Relaxed structures: Pm-3m LaPd3(100) on Fm-3m SrS(100)

1 cell of LaPd3(100) on 1 of SrS(100), with [001] along [011]; the film is strained by +1.8% and +1.8% in the plane and −1.7% along its normal. The learned potential PET-MAD placed the film on the substrate, for up to three pairs of terminations. DFT then relaxed up to 6 Å on each side of the interface, with the rest of the substrate held and the rest of the film rigid, and the same atoms of each slab alone.

The interface (3 La, 9 Pd, 6 S and 6 Sr atoms), relaxed in r2SCAN+rVV10:
24
Lattice="4.2603 0 0 0 4.2603 0 0 0 43.2" pbc="T T F"
S 0.004 0.003 7.493
Sr 2.134 2.133 7.539
Sr 0.005 0.004 10.48
S 2.133 2.134 10.496
S 0 0 13.503
Sr 2.13 2.13 13.503
Sr 0 0 16.515
S 2.13 2.13 16.515
Sr 2.13 2.128 19.514
S 0 4.258 19.532
S 2.131 2.126 22.506
Sr 0 4.256 22.565
La 2.132 2.124 25.464
Pd 0.002 4.254 25.882
Pd 0.002 2.123 27.645
Pd 2.132 4.254 27.645
La 2.133 2.124 29.688
Pd 0.003 4.254 29.68
Pd 0.003 2.122 31.685
Pd 2.133 4.255 31.684
Pd 0.001 4.252 33.694
La 2.135 2.125 33.812
Pd 0.001 2.119 35.671
Pd 2.129 4.253 35.67

The strained slab of Pm-3m LaPd3(100) alone (3 La and 9 Pd atoms), relaxed in r2SCAN+rVV10:
12
Lattice="4.2603 0 0 0 4.2603 0 0 0 24" pbc="T T F"
La 2.135 2.126 6.962
Pd 0.006 4.253 7.333
Pd 0.005 2.123 9.075
Pd 2.136 4.255 9.075
La 2.135 2.124 11.146
Pd 0.005 4.254 11.122
Pd 0.005 2.123 13.133
Pd 2.136 4.256 13.132
Pd 0.004 4.253 15.142
La 2.138 2.126 15.26
Pd 0.004 2.12 17.119
Pd 2.132 4.254 17.118

The interface (3 La, 9 Pd, 6 S and 6 Sr atoms), relaxed in r2SCAN+rVV10:
24
Lattice="4.2603 0 0 0 4.2603 0 0 0 40.96" pbc="T T F"
S 0.004 0.003 6.606
Sr 2.134 2.133 6.652
Sr 0.005 0.004 9.594
S 2.133 2.134 9.61
S 0 0 12.616
Sr 2.13 2.13 12.616
Sr 0 0 15.629
S 2.13 2.13 15.629
Sr 2.129 2.119 18.643
S 4.259 4.249 18.621
Sr 4.202 4.233 21.6
S 2.124 2.108 21.675
Pd 3.298 2.004 23.95
Pd 1.368 4.118 24.15
La 1.35 2.008 26.014
Pd 3.515 4.147 26.082
Pd 3.483 2.009 28.108
Pd 1.359 4.138 28.106
La 1.349 2.007 30.104
Pd 3.483 4.137 30.119
Pd 3.487 2.005 32.199
Pd 1.358 4.137 32.198
Pd 3.485 4.134 33.968
La 1.355 2.011 34.349

The strained slab of Pm-3m LaPd3(100) alone (3 La and 9 Pd atoms), relaxed in r2SCAN+rVV10:
12
Lattice="4.2603 0 0 0 4.2603 0 0 0 24" pbc="T T F"
Pd 3.488 1.998 6.885
Pd 1.357 4.128 6.886
La 1.358 1.998 8.774
Pd 3.488 4.129 8.862
Pd 3.487 2 10.884
Pd 1.358 4.13 10.884
La 1.356 2.001 12.875
Pd 3.489 4.131 12.891
Pd 3.494 1.999 14.97
Pd 1.364 4.132 14.969
Pd 3.492 4.128 16.739
La 1.361 2.006 17.121
